Relaxed surfaces of ZnCaCd2O4 (R-3m)

Miller indices refer to the conventional cell with roughly a = 3.3 Å, c = 31.2 Å. A slab's termination, or an adsorbate's site, needn't be the most stable one. Unless it was free, the lattice is the bulk crystal's, which may come from another functional.

A (01-18) slab (5 Ca, 10 Cd, 20 O and 5 Zn atoms), relaxed in r2SCAN:
40
Lattice="3.278 0 0 0 13.0081 0 0 0 24.4771" pbc="T T F"
Ca 1.617 1.561 7.427
O 3.251 3.265 7.499
Cd 1.945 11.15 7.504
O 3.258 12.91 7.462
O 0.545 9.514 7.615
Cd 1.552 4.847 7.676
O 3.056 6.536 7.852
Zn 1.476 7.828 7.906
O 1.65 1.557 9.766
Ca 0.05 12.888 9.815
Cd 3.23 3.209 9.909
Cd 0.041 9.564 9.884
O 1.716 11.249 9.901
Zn 3.166 6.336 10.046
O 1.643 7.835 9.965
O 1.531 4.887 10.058
Cd 1.623 1.567 12.182
Zn 1.552 4.742 12.222
O 3.215 6.217 12.172
Ca 1.678 11.246 12.222
O 0.027 12.917 12.178
O 3.215 3.267 12.272
Cd 1.623 7.918 12.262
O 0.027 9.576 12.266
Zn 3.166 3.149 14.398
O 1.531 4.597 14.386
O 1.643 1.65 14.478
Cd 3.23 6.276 14.534
O 1.716 11.244 14.543
Ca 0.05 9.605 14.629
Cd 0.041 12.929 14.559
O 1.65 7.927 14.678
Zn 1.476 1.657 16.538
O 3.056 2.949 16.592
Cd 1.552 4.638 16.768
O 0.545 12.978 16.829
O 3.251 6.22 16.945
Cd 1.945 11.343 16.94
Ca 1.617 7.924 17.017
O 3.258 9.583 16.982

A (01-15) slab (8 Ca, 16 Cd, 32 O and 8 Zn atoms), relaxed in r2SCAN:
64
Lattice="6.556 0 0 1.639 11.5883 0 0 0 25.3858" pbc="T T F"
Cd 4.919 8.472 8.204
Zn 1.643 10.961 8.237
Cd 1.643 8.25 8.328
O 3.213 9.907 8.285
O 6.629 9.906 8.283
O 3.316 6.802 8.378
O 6.52 6.809 8.379
Ca 1.632 5.191 8.654
Ca 4.925 5.218 8.653
O 3.279 3.586 9.014
O 6.559 3.644 9.027
Cd 1.708 2.029 9.398
Cd 4.856 2.03 9.392
O 6.561 0.662 9.584
O 3.285 0.349 9.902
Zn 3.518 10.384 10.234
Zn 6.335 10.374 10.237
O 1.633 8.844 10.672
O 4.918 8.915 10.681
Cd 3.285 7.282 10.797
Cd 6.546 7.276 10.799
O 1.645 5.638 10.964
O 4.912 5.666 10.983
Ca 6.548 4.049 11.339
Ca 3.288 4.054 11.368
O 1.634 2.461 11.734
O 4.926 2.454 11.735
Cd 6.559 0.822 11.961
Cd 3.283 0.827 12.094
O 3.232 10.762 12.218
O 6.611 10.763 12.22
Zn 1.641 9.356 12.61
Zn 4.915 9.184 12.775
O 3.324 7.778 13.168
O 6.501 7.777 13.166
Cd 1.634 6.125 13.292
Cd 4.915 6.13 13.425
O 3.283 4.491 13.652
O 6.548 4.498 13.651
Ca 1.629 2.898 14.018
Ca 4.925 2.903 14.047
O 3.272 1.314 14.421
O 6.561 1.286 14.402
Cd 3.271 11.258 14.589
Cd 6.566 11.265 14.587
O 1.638 9.625 14.705
O 4.923 9.696 14.714
Zn 6.777 8.166 15.148
Zn 3.038 8.156 15.152
O 1.632 6.603 15.484
O 4.912 6.29 15.801
Cd 3.209 4.923 15.988
Cd 6.617 4.922 15.994
O 4.914 3.308 16.359
O 1.638 3.366 16.372
Ca 6.548 1.734 16.733
Ca 3.285 1.761 16.731
O 4.953 0.143 17.006
O 1.601 0.15 17.008
Zn 4.913 7.579 17.149
O 3.343 8.634 17.101
O 6.483 8.634 17.102
Cd 4.913 10.29 17.058
Cd 1.637 10.068 17.182

A (0 1 -1 11) slab (12 Ca, 24 Cd, 48 O and 12 Zn atoms), relaxed in r2SCAN:
96
Lattice="6.556 0 0 1.639 14.8409 0 0 0 27.161" pbc="T T F"
O 1.367 1.63 7.73
O 4.895 1.742 7.714
Zn 6.377 0.512 7.847
Cd 3.169 3.107 7.851
Cd 6.478 3.371 7.887
O 1.661 4.872 8.106
O 4.899 4.946 8.131
Ca 3.277 6.527 8.351
Ca 6.552 6.566 8.363
O 1.637 8.169 8.704
O 4.933 8.181 8.705
Cd 3.357 9.683 9.105
Cd 6.655 9.749 9.13
O 7.767 14.187 9.401
O 1.867 11.26 9.569
O 5.079 11.267 9.598
Zn 3.354 12.565 9.827
Zn 6.396 12.786 9.775
Cd 1.647 1.096 9.921
O 4.63 14.079 9.865
Cd 4.754 1.144 9.957
O 3.23 2.803 10.232
O 6.525 2.801 10.255
Ca 1.614 4.451 10.425
Ca 4.89 4.454 10.416
O 3.264 6.108 10.665
O 6.547 6.108 10.663
Cd 1.66 7.731 11.06
Cd 4.932 7.718 11.062
O 3.333 9.328 11.51
O 6.599 9.343 11.503
Zn 4.982 10.747 11.68
Zn 1.69 10.813 11.654
O 6.619 12.342 11.788
O 3.244 12.295 11.866
Cd 1.639 13.984 12.033
Cd 4.894 13.96 12.12
O 1.595 0.788 12.281
O 4.9 0.791 12.286
Ca 3.249 2.448 12.536
Ca 6.543 2.451 12.509
O 1.629 4.088 12.76
O 4.893 4.089 12.751
Cd 3.25 5.741 13.049
Cd 6.547 5.752 13.023
O 1.623 7.386 13.403
O 4.882 7.362 13.418
Zn 3.259 8.862 13.572
Zn 6.575 8.873 13.589
O 4.952 10.373 13.742
O 1.655 10.349 13.758
Cd 3.287 11.983 14.138
Cd 6.584 11.994 14.112
O 1.649 13.647 14.401
O 4.941 13.647 14.41
Ca 4.946 0.446 14.625
Ca 1.652 0.443 14.652
O 3.295 2.103 14.875
O 6.6 2.106 14.88
Cd 4.94 3.775 15.041
Cd 1.639 3.752 15.128
O 6.59 5.441 15.295
O 3.215 5.393 15.373
Zn 1.588 6.923 15.507
Zn 4.852 6.988 15.481
O 3.236 8.392 15.658
O 6.501 8.407 15.651
Cd 1.618 10.004 16.101
Cd 4.902 10.018 16.099
O 3.287 11.627 16.498
O 6.57 11.628 16.496
Ca 1.664 13.284 16.736
Ca 4.944 13.281 16.745
O 1.67 0.093 16.906
O 4.965 0.092 16.929
Cd 3.441 1.751 17.204
Cd 6.548 1.798 17.24
O 5.204 3.657 17.296
Zn 6.48 5.17 17.334
Zn 3.438 4.95 17.386
O 1.411 6.475 17.592
O 4.755 6.468 17.563
O 2.067 3.549 17.76
Cd 3.179 7.987 18.031
Cd 6.477 8.052 18.056
O 1.641 9.566 18.457
O 4.901 9.555 18.456
Ca 3.282 11.169 18.798
Ca 6.558 11.208 18.81
O 4.935 12.789 19.03
O 1.617 12.863 19.055
Zn 1.818 2.382 19.314
Cd 3.356 14.364 19.274
Cd 6.665 14.628 19.31
O 3.3 1.153 19.447
O 0.272 1.264 19.431
